Relaxed structures: P63/mcm Sc5Ge3(0001) on Fm-3m Cu(111)

1 cell of Sc5Ge3(0001) on 9 of Cu(111), with [2-1-10] along [10-1]; the film is strained by −4.5% and −4.5% in the plane and +2.7% along its normal. The learned potential PET-MAD placed the film on the substrate, for up to three pairs of terminations. DFT then relaxed up to 6 Å on each side of the interface, with the rest of the substrate held and the rest of the film rigid, and the same atoms of each slab alone.

The interface (54 Cu, 12 Ge and 20 Sc atoms), relaxed in r2SCAN+rVV10:
86
Lattice="7.5718 0 0 -3.7859 6.5574 0 0 0 35.84" pbc="T T F"
Cu 1.262 0.724 6.512
Cu 3.786 0.724 6.512
Cu 6.31 0.724 6.512
Cu 0.001 2.909 6.512
Cu 2.524 2.909 6.512
Cu 5.048 2.909 6.512
Cu -1.261 5.095 6.512
Cu 1.262 5.095 6.512
Cu 3.786 5.095 6.512
Cu 0 1.452 8.54
Cu 2.524 1.452 8.54
Cu 5.048 1.452 8.54
Cu -1.262 3.638 8.54
Cu 1.262 3.638 8.54
Cu 3.786 3.638 8.54
Cu -2.524 5.824 8.54
Cu 0 5.824 8.54
Cu 2.524 5.824 8.54
Cu 0.005 0.002 10.572
Cu 2.529 0.002 10.572
Cu 5.053 0.002 10.572
Cu -1.257 2.188 10.572
Cu 1.267 2.188 10.572
Cu 3.791 2.188 10.572
Cu -2.519 4.374 10.572
Cu 0.005 4.374 10.572
Cu 2.529 4.374 10.572
Cu 1.272 0.729 12.618
Cu 3.804 0.731 12.627
Cu 6.312 0.728 12.618
Cu 0.004 2.924 12.62
Cu 2.527 2.921 12.627
Cu 5.05 2.911 12.626
Cu -1.261 5.114 12.625
Cu 1.259 5.09 12.626
Cu 3.797 5.102 12.626
Cu 0.003 1.463 14.632
Cu 2.554 1.456 14.65
Cu -1.269 3.676 14.646
Cu 2.504 5.811 14.646
Cu 5.077 1.457 14.708
Cu 1.248 3.627 14.712
Cu 3.787 3.647 14.679
Cu 0.002 5.831 14.693
Cu -2.53 5.86 14.704
Cu 7.443 0.036 16.688
Cu 1.301 2.068 16.701
Cu 3.859 2.209 16.728
Cu -1.171 2.289 16.699
Cu 2.5 4.309 16.732
Cu 4.996 4.434 16.718
Cu 5.025 0.007 16.767
Cu 0.011 4.401 16.775
Cu -1.251 6.542 16.774
Ge 2.999 1.448 18.859
Ge -1.507 4.094 18.859
Ge 2.237 5.422 18.867
Sc 5.706 1.466 19.063
Sc 0.901 3.067 19.073
Sc -2.88 6.43 19.06
Sc 3.77 3.655 20.229
Sc -0.023 5.842 20.263
Sc 1.796 1.471 21.881
Ge 4.536 1.472 21.855
Sc -0.928 3.042 21.879
Ge 1.491 4.082 21.854
Ge -2.299 5.414 21.855
Sc 2.861 6.456 21.875
Sc 3.766 3.656 23.361
Sc -0.019 5.841 23.366
Sc 5.756 1.47 24.772
Sc 0.879 3.028 24.776
Sc -2.906 6.47 24.778
Ge 2.999 1.47 24.908
Ge -1.53 4.084 24.912
Ge 2.257 5.412 24.909
Sc 3.763 3.654 26.43
Sc -0.02 5.841 26.431
Sc 1.784 1.47 27.679
Sc -0.922 3.033 27.675
Sc 2.86 6.459 27.673
Ge 4.482 1.467 28.098
Ge 1.516 4.128 28.107
Ge -2.272 5.367 28.096
Sc 3.771 3.652 29.462
Sc -0.027 5.843 29.462

The strained slab of P63/mcm Sc5Ge3(0001) alone (12 Ge and 20 Sc atoms), relaxed in r2SCAN+rVV10:
32
Lattice="7.5718 0 0 -3.7859 6.5574 0 0 0 24" pbc="T T F"
Ge 2.917 1.476 6.682
Sc 5.611 1.476 6.735
Sc 0.945 3.154 6.736
Ge -1.493 4.022 6.685
Ge 2.292 5.487 6.685
Sc -2.84 6.355 6.735
Sc 3.762 3.661 8.02
Sc -0.023 5.849 8.02
Sc 1.791 1.476 9.588
Ge 4.528 1.476 9.64
Sc -0.931 3.047 9.585
Ge 1.486 4.091 9.639
Ge -2.299 5.418 9.638
Sc 2.855 6.462 9.586
Sc 3.763 3.663 11.143
Sc -0.024 5.847 11.144
Sc 5.752 1.476 12.547
Sc 0.875 3.034 12.55
Sc -2.91 6.476 12.552
Ge 2.995 1.477 12.682
Ge -1.534 4.09 12.687
Ge 2.253 5.418 12.683
Sc 3.759 3.66 14.205
Sc -0.024 5.847 14.206
Sc -0.926 3.039 15.449
Sc 2.856 6.465 15.448
Sc 1.779 1.476 15.453
Ge 4.478 1.473 15.872
Ge 1.512 4.134 15.881
Ge -2.276 5.373 15.87
Sc 3.767 3.658 17.237
Sc -0.032 5.849 17.236

The interface (54 Cu, 12 Ge and 20 Sc atoms), relaxed in r2SCAN+rVV10:
86
Lattice="7.5718 0 0 -3.7859 6.5574 0 0 0 35.84" pbc="T T F"
Cu 1.262 0.724 6.761
Cu 3.786 0.724 6.761
Cu 6.31 0.724 6.761
Cu 0.001 2.909 6.761
Cu 2.524 2.909 6.761
Cu 5.048 2.909 6.761
Cu -1.261 5.095 6.761
Cu 1.262 5.095 6.761
Cu 3.786 5.095 6.761
Cu 0 1.452 8.789
Cu 2.524 1.452 8.789
Cu 5.048 1.452 8.789
Cu -1.262 3.638 8.789
Cu 1.262 3.638 8.789
Cu 3.786 3.638 8.789
Cu -2.524 5.824 8.789
Cu 0 5.824 8.789
Cu 2.524 5.824 8.789
Cu 0.005 0.002 10.821
Cu 2.529 0.002 10.821
Cu 5.053 0.002 10.821
Cu -1.257 2.188 10.821
Cu 1.267 2.188 10.821
Cu 3.791 2.188 10.821
Cu -2.519 4.374 10.821
Cu 0.005 4.374 10.821
Cu 2.529 4.374 10.821
Cu 5.06 2.922 12.845
Cu 3.807 5.098 12.828
Cu 3.777 0.732 12.901
Cu 6.325 0.743 12.896
Cu 1.264 0.763 12.879
Cu 0.018 2.898 12.919
Cu 2.509 2.908 12.88
Cu -1.25 5.1 12.857
Cu 1.262 5.086 12.9
Cu 3.737 3.61 14.845
Cu 2.617 5.784 14.845
Cu -2.509 5.923 14.828
Cu 5.039 1.543 14.878
Cu -1.21 3.62 14.9
Cu -0.037 5.802 14.932
Cu 2.508 1.476 15.043
Cu 1.254 3.618 15.063
Cu -0.012 1.421 15.164
Cu 5.175 0.044 16.619
Cu -2.575 4.479 16.599
Cu 2.5 0.021 17.139
Cu 3.766 2.256 17.133
Cu 2.554 4.456 17.078
Cu 6.27 2.247 17.195
Cu 0.011 4.413 17.187
Cu 1.242 2.209 17.339
Cu -0.018 0.06 17.665
Sc 4.704 0.139 18.912
Sc -2.36 4.25 18.919
Sc 2.033 3.645 19.647
Ge 3.384 5.998 20.118
Sc 2.039 0.558 20.436
Sc -0.654 2.114 20.359
Ge 4.161 2.181 20.599
Ge -0.305 4.762 20.604
Sc 4.804 4.437 21.91
Sc 1.338 6.456 21.907
Sc 3.006 2.184 23.396
Ge 5.732 2.196 23.369
Sc 0.28 3.754 23.374
Ge -1.074 6.125 23.36
Sc 0.289 0.628 23.54
Ge 2.695 4.799 23.589
Sc 4.986 0.017 24.971
Sc 4.986 4.389 24.969
Sc 2.101 0.642 26.437
Sc -0.602 2.204 26.438
Ge 4.203 2.204 26.442
Sc 2.101 3.766 26.439
Ge -0.303 4.805 26.44
Ge 3.484 6.159 26.438
Sc 4.985 0.015 28.033
Sc 4.984 4.391 28.031
Sc 0.226 0.515 29.325
Sc 3.148 2.202 29.333
Ge 5.851 2.203 29.318
Sc 0.228 3.888 29.332
Ge 2.66 4.729 29.326
Ge -1.125 6.229 29.326

The strained slab of P63/mcm Sc5Ge3(0001) alone (12 Ge and 20 Sc atoms), relaxed in r2SCAN+rVV10:
32
Lattice="7.5718 0 0 -3.7859 6.5574 0 0 0 24" pbc="T T F"
Sc 5.015 0.013 6.721
Sc 5.008 4.391 6.721
Ge 4.268 2.202 8.07
Ge -0.295 4.837 8.073
Ge 3.491 6.126 8.079
Sc 2.145 0.612 8.544
Sc -0.611 2.203 8.544
Sc 2.144 3.792 8.541
Sc 5.012 0.018 9.773
Sc 5.013 4.388 9.773
Ge 5.78 2.203 11.303
Ge 2.735 4.817 11.301
Ge -1.05 6.147 11.303
Sc 0.321 0.635 11.419
Sc 3.036 2.203 11.422
Sc 0.321 3.77 11.421
Sc 5.012 0.016 12.866
Sc 5.012 4.388 12.863
Sc 2.127 0.642 14.332
Sc -0.576 2.203 14.332
Ge 4.229 2.204 14.337
Sc 2.128 3.765 14.333
Ge -0.277 4.804 14.335
Ge 3.51 6.158 14.332
Sc 5.011 0.014 15.928
Sc 5.01 4.391 15.926
Sc 0.253 0.514 17.22
Sc 3.175 2.201 17.227
Ge 5.878 2.202 17.213
Sc 0.254 3.887 17.227
Ge 2.686 4.729 17.22
Ge -1.099 6.228 17.221

The interface (54 Cu, 12 Ge and 20 Sc atoms), relaxed in r2SCAN+rVV10:
86
Lattice="7.5718 0 0 -3.7859 6.5574 0 0 0 38.4" pbc="T T F"
Cu 1.262 0.724 7.495
Cu 3.786 0.724 7.495
Cu 6.31 0.724 7.495
Cu 0.001 2.909 7.495
Cu 2.524 2.909 7.495
Cu 5.048 2.909 7.495
Cu -1.261 5.095 7.495
Cu 1.262 5.095 7.495
Cu 3.786 5.095 7.495
Cu 0 1.452 9.523
Cu 2.524 1.452 9.523
Cu 5.048 1.452 9.523
Cu -1.262 3.638 9.523
Cu 1.262 3.638 9.523
Cu 3.786 3.638 9.523
Cu -2.524 5.824 9.523
Cu 0 5.824 9.523
Cu 2.524 5.824 9.523
Cu 0.005 0.002 11.555
Cu 2.529 0.002 11.555
Cu 5.053 0.002 11.555
Cu -1.257 2.188 11.555
Cu 1.267 2.188 11.555
Cu 3.791 2.188 11.555
Cu -2.519 4.374 11.555
Cu 0.005 4.374 11.555
Cu 2.529 4.374 11.555
Cu 3.778 0.743 13.579
Cu 6.335 0.744 13.577
Cu 5.049 2.956 13.571
Cu -1.287 5.08 13.571
Cu 1.268 5.084 13.578
Cu 3.825 5.091 13.574
Cu 1.26 0.731 13.676
Cu 0.009 2.928 13.678
Cu 2.535 2.912 13.673
Cu 5.057 1.589 15.491
Cu -0.103 5.768 15.486
Cu 2.633 5.781 15.494
Cu 2.519 1.436 15.771
Cu -0.009 1.494 15.778
Cu -1.278 3.635 15.766
Cu 1.3 3.655 15.774
Cu 3.787 3.679 15.761
Cu -2.495 5.829 15.766
Cu 5.04 0.009 17.078
Cu 3.866 2.159 17.698
Cu 0 4.468 17.703
Cu 3.716 6.525 17.701
Cu -2.521 4.387 17.877
Cu -1.213 2.209 18.05
Cu 1.27 2.199 17.982
Cu 2.512 4.346 18.047
Cu 2.503 0.048 18.066
Sc 5.061 0.024 19.308
Sc 0.406 0.61 20.36
Sc 3.109 2.246 20.368
Sc 0.339 3.772 20.37
Ge 5.811 2.218 20.615
Ge 2.819 4.841 20.597
Ge -0.987 6.124 20.632
Sc -2.51 4.393 22.003
Sc 5.084 0.017 22.126
Sc 2.191 0.645 23.521
Sc -0.517 2.205 23.527
Sc 2.188 3.769 23.536
Ge 4.308 2.217 23.574
Ge -0.234 4.817 23.571
Ge 3.575 6.143 23.586
Sc 5.074 0.02 25.084
Sc -2.498 4.391 25.087
Sc 0.391 0.643 26.513
Sc 3.089 2.21 26.515
Sc 0.383 3.765 26.516
Ge 5.85 2.185 26.576
Ge 2.774 4.821 26.576
Ge -0.975 6.167 26.576
Sc -2.498 4.391 28.024
Sc 5.072 0.015 28.205
Sc -0.562 2.161 29.35
Sc 2.255 0.619 29.354
Sc 2.179 3.828 29.362
Ge 4.298 2.279 29.625
Ge -0.278 4.768 29.632
Ge 3.64 6.12 29.63
Sc -2.502 4.388 31.013

The strained slab of P63/mcm Sc5Ge3(0001) alone (12 Ge and 20 Sc atoms), relaxed in r2SCAN+rVV10:
32
Lattice="7.5718 0 0 -3.7859 6.5574 0 0 0 25.6" pbc="T T F"
Sc 5.075 0.026 6.818
Ge 5.846 2.182 8.143
Ge 2.775 4.838 8.136
Ge -0.962 6.17 8.144
Sc 0.387 0.595 8.493
Sc 3.141 2.236 8.498
Sc 0.345 3.802 8.497
Sc -2.497 4.395 9.67
Sc 5.079 0.025 9.81
Sc 2.204 0.639 11.338
Sc -0.526 2.206 11.338
Ge 4.305 2.227 11.271
Sc 2.196 3.787 11.343
Ge -0.229 4.813 11.27
Ge 3.584 6.15 11.27
Sc 5.077 0.026 12.806
Sc -2.495 4.397 12.809
Sc 0.394 0.649 14.235
Sc 3.093 2.216 14.237
Sc 0.386 3.771 14.238
Ge 5.853 2.191 14.298
Ge 2.777 4.827 14.298
Ge -0.972 6.173 14.299
Sc -2.495 4.397 15.746
Sc 5.076 0.021 15.927
Sc 2.258 0.625 17.077
Sc -0.559 2.167 17.072
Sc 2.182 3.834 17.084
Ge 4.301 2.285 17.347
Ge -0.274 4.774 17.354
Ge 3.643 6.126 17.352
Sc -2.498 4.394 18.735
